Relaxed surfaces of SrBa2Ca2Ge2N6 (C2/c)

Miller indices refer to the conventional cell with roughly a = 10.2 Å, b = 6.8 Å, c = 13.4 Å, beta = 101.2°. A slab's termination, or an adsorbate's site, needn't be the most stable one. Unless it was free, the lattice is the bulk crystal's, which may come from another functional.

A (11-1) slab (8 Ba, 8 Ca, 8 Ge, 24 N and 4 Sr atoms), relaxed in r2SCAN:
52
Lattice="6.1054 0 0 0.5121 13.9906 0 0 0 26.5415" pbc="T T F"
Ca 2.819 3.834 8.079
N 0.849 2.642 8.427
Ba 5.083 0.531 8.757
Ba 1.986 7.636 8.994
N 3.78 5.564 9.202
Ge 1.809 1.712 9.707
N 5.435 8.404 9.666
N 3.539 2.42 9.772
N 2.214 13.8 9.822
Ca 5.518 3.724 9.929
Sr 0.444 10.916 9.926
Ge 4.872 6.649 10.243
N 2.593 9.937 10.344
Ge 4.162 9.135 10.924
N 6.281 5.734 11.04
Ca 3.533 12.097 11.205
N 5.637 13.254 11.199
Sr 2.361 4.664 11.343
Ge 0.698 0.008 11.449
N 0.822 1.958 11.396
N 3.737 7.386 11.668
N 5.14 10.298 11.969
Ba 3.75 1.296 12.347
Ba 1.076 8.235 12.265
N 2.113 13.271 12.888
Ca 5.025 5.752 13.233
Ca 6.304 11.786 13.309
N 3.111 4.267 13.653
Ba 0.962 2.251 14.194
Ba 4.148 9.302 14.276
N 6.19 7.24 14.572
N 1.487 10.152 14.873
N 3.89 1.589 15.145
Ge 4.014 3.539 15.093
Sr 2.863 12.874 15.198
N 5.692 4.284 15.343
Ca 1.691 5.44 15.336
N 5.048 11.804 15.501
Ge 1.062 8.402 15.617
N 2.632 7.601 16.198
Ge 6.457 10.888 16.299
Sr 4.78 6.622 16.616
Ca 5.812 13.813 16.612
N 3.01 3.738 16.719
N 1.173 1.127 16.77
Ge 2.903 1.835 16.834
N 5.894 9.134 16.876
N 1.444 11.974 17.34
Ba 3.238 9.902 17.547
Ba 5.735 3.016 17.785
N 3.863 0.904 18.115
Ca 2.405 13.703 18.462

A (11-1) slab (8 Ba, 8 Ca, 8 Ge, 24 N and 4 Sr atoms), relaxed in r2SCAN with the first 20 atoms held:
52
Lattice="6.1054 0 0 0.5121 13.9906 0 0 0 26.1404" pbc="T T F"
N 6.217 5.707 11.076
Sr 2.315 4.629 11.336
Ca 3.59 12.087 11.288
N 5.632 13.232 11.34
N 0.663 1.959 11.37
Ge 0.678 0.014 11.47
N 3.698 7.427 11.685
N 5.149 10.237 11.995
Ba 1.055 8.271 12.236
Ba 3.757 1.321 12.371
N 2.145 13.306 12.894
Ca 5.013 5.741 13.246
Ca 6.316 11.796 13.295
N 3.079 4.232 13.647
Ba 0.955 2.226 14.171
Ba 4.169 9.266 14.306
N 6.18 7.3 14.547
N 1.526 10.111 14.857
Ge 4.034 3.533 15.071
N 4.049 1.588 15.172
Ca 2.789 3.738 8.047
Ca 4.098 9.724 8.117
N 0.784 2.641 8.42
Ba 5.011 0.478 8.721
Ba 1.669 7.34 9.02
N 3.679 5.487 9.244
N 5.28 8.316 9.519
Ge 1.716 1.685 9.704
N 3.46 2.349 9.761
N 2.088 13.751 9.797
Sr 0.692 11.259 9.935
Ca 5.454 3.641 9.976
N 2.791 9.972 10.011
Ge 4.752 6.577 10.274
Ge 4.189 9.114 10.93
N 5.69 4.34 15.259
Ca 1.708 5.443 15.306
Sr 2.977 13.01 15.368
N 5.098 11.812 15.494
Ge 1.107 8.388 15.617
N 2.658 7.561 16.166
Ge 6.474 10.843 16.242
N 1.352 1.132 16.643
N 2.927 3.753 16.622
Sr 4.794 6.644 16.656
N 5.913 9.098 16.849
Ge 3.032 1.839 16.859
Ca 6.171 13.664 17.048
N 1.517 11.837 17.256
Ba 3.243 10.029 17.645
Ba 6.131 3.066 17.764
N 4.284 1.245 18.026

A (110) slab (8 Ba, 8 Ca, 8 Ge, 24 N and 4 Sr atoms), relaxed in r2SCAN:
52
Lattice="6.1054 0 0 -1.8439 13.3357 0 0 0 26.1503" pbc="T T F"
Sr 4.416 10.113 8.216
Ba 4.891 0.232 8.372
N 0.129 8.648 8.438
Ge 1.594 7.617 8.571
N 1.526 5.84 8.727
N 0.572 2.077 8.971
Ba 4.759 6.327 9.036
Ca 2.284 3.67 9.079
N -0.233 12.319 9.118
N 2.986 8.419 9.416
Ge 1.679 0.817 9.727
Ca 1.256 10.312 9.829
N 3.373 1.481 10.014
N 3.282 11.34 10.301
Ca 5.267 2.597 10.775
Ge -1.152 11.936 10.777
N 3.688 4.451 10.933
N 0.841 0.386 11.474
Ba 1.822 6.398 11.473
Ca 4.086 9.106 11.461
N -0.2 10.703 11.783
Ba 1.907 12.812 12.042
N -0.904 6.942 12.152
Ge 4.736 5.075 12.32
Sr 2.152 2.697 12.372
N 0.062 3.945 12.673
N 2.806 8.354 13.477
Ge 4.237 7.224 13.83
Sr 0.716 9.602 13.779
N 3.772 5.357 13.998
Ba -0.883 12.822 14.108
N 3.068 1.596 14.368
Ca 4.888 3.193 14.689
Ba 1.046 5.901 14.678
N 2.027 11.913 14.677
N -0.82 7.848 15.218
Ge 4.02 0.362 15.373
Ca 3.706 9.702 15.376
N 5.692 0.959 15.85
N -0.505 10.817 16.137
Ca 1.612 1.987 16.322
Ge 1.189 11.482 16.423
N -0.118 3.879 16.734
N 1.257 13.316 17.032
Ba 4.215 5.972 17.115
Ca 0.584 8.629 17.072
N 2.296 10.222 17.179
N 1.342 6.459 17.423
Ge 1.274 4.682 17.579
N 2.739 3.651 17.713
Ba 4.082 12.067 17.778
Sr 4.557 2.186 17.935

A (001) slab (4 Ba, 4 Ca, 4 Ge, 12 N and 2 Sr atoms), relaxed in r2SCAN:
26
Lattice="6.1054 0 0 2.356 5.6325 0 0 0 28.7868" pbc="T T F"
Ba 2.682 4.536 7.988
N 6.59 5.108 9.005
Ge 3.073 0.824 9.143
N 3.465 2.549 9.359
N 1.521 0.309 9.979
Ca 5.091 3.845 10.503
Sr 5.465 0.338 11.2
Ca 2.215 2.199 11.507
N 6.891 3.989 12.309
N 4.282 2.422 12.506
Ge 5.898 2.795 13.298
N 0.839 1.171 13.599
Ba 3.728 0.393 14.417
Ba 2.889 4.012 14.37
N 5.779 3.234 15.188
Ge 0.719 1.611 15.489
N 2.336 1.983 16.281
N 5.832 0.416 16.478
Ca 4.403 2.206 17.28
Sr 7.258 4.067 17.587
Ca 1.526 0.56 18.284
N 5.096 4.096 18.808
N 3.152 1.856 19.428
Ge 3.545 3.581 19.644
N 2.383 4.93 19.782
Ba 6.291 5.502 20.799

A (11-2) slab (12 Ba, 12 Ca, 12 Ge, 36 N and 6 Sr atoms), relaxed in r2SCAN:
78
Lattice="6.1054 0 0 2.8681 16.6459 0 0 0 28.5059" pbc="T T F"
Sr 2.614 14.309 8.187
N 6.225 3.025 8.309
Ba 4.278 10.948 8.329
Ba 3.691 3.006 8.64
Ca 5.174 7.019 8.623
N 5.132 0.103 8.694
N 7.678 11.924 8.746
Ge 0.334 1.338 8.815
N 4.855 13.635 8.918
N 6.082 9.062 9.104
N 3.204 5.926 9.298
Ca 5.913 15.87 9.264
Ge 6.399 12.976 9.744
Ge 7.15 10.406 9.803
N 1.623 0.939 10.075
Ca 1.73 7.528 10.392
N 7.39 14.368 10.445
Ba 1.037 4.168 10.458
N 5.77 6.441 10.784
N 2.452 9.791 10.848
Ge 4.091 5.645 10.896
N 5.955 11.511 10.932
Ca 8.731 16.168 11.1
Ba 3.353 12.554 11.267
Sr 4.682 8.917 11.49
N 4.044 3.825 11.569
Sr 2.519 1.458 12.373
N 3.109 6.38 12.393
Ba 6.49 14.194 12.914
Ca 7.324 10.512 12.97
N 4.635 0.384 13.07
Ge 3.074 4.569 13.099
N 3.836 15.119 13.056
N 1.405 3.826 13.254
Ca 5.498 2.686 13.501
Ba 6.124 6.1 13.546
N 2.338 12.417 13.797
N 5.378 9.259 13.851
Ge 8.931 16.419 14.084
Ge 3.361 13.813 14.422
N 0.98 1.169 14.709
N 4.046 4.326 14.655
Ba 3.3 7.485 14.96
Ca 3.926 10.9 15.005
N 1.913 9.759 15.252
Ge 6.35 9.016 15.407
N 4.789 13.202 15.436
N 8.456 15.112 15.449
Ca 2.1 3.073 15.536
Ba 5.802 16.038 15.592
N 6.315 7.206 16.113
Sr 6.905 12.128 16.133
N 5.38 9.76 16.937
Sr 4.742 4.669 17.016
Ba 6.071 1.031 17.239
Ca 3.561 14.063 17.406
N 3.469 2.074 17.574
Ge 5.333 7.941 17.61
N 0.866 3.795 17.658
N 3.654 7.145 17.722
Ba 2.282 9.418 18.048
Ca 1.588 6.058 18.114
N 4.902 15.863 18.061
N 7.801 12.647 18.431
Ge 2.274 3.18 18.703
Ge 3.025 0.61 18.762
N 6.22 7.66 19.208
Ca 6.379 14.361 19.242
N 3.342 4.524 19.402
N 7.437 16.596 19.588
Ge 2.984 12.248 19.691
N 1.746 1.662 19.76
N 4.292 13.482 19.812
Ca 4.25 6.567 19.883
Ba 5.733 10.58 19.866
Ba 5.146 2.637 20.177
N 3.199 10.561 20.197
Sr 3.573 15.922 20.319
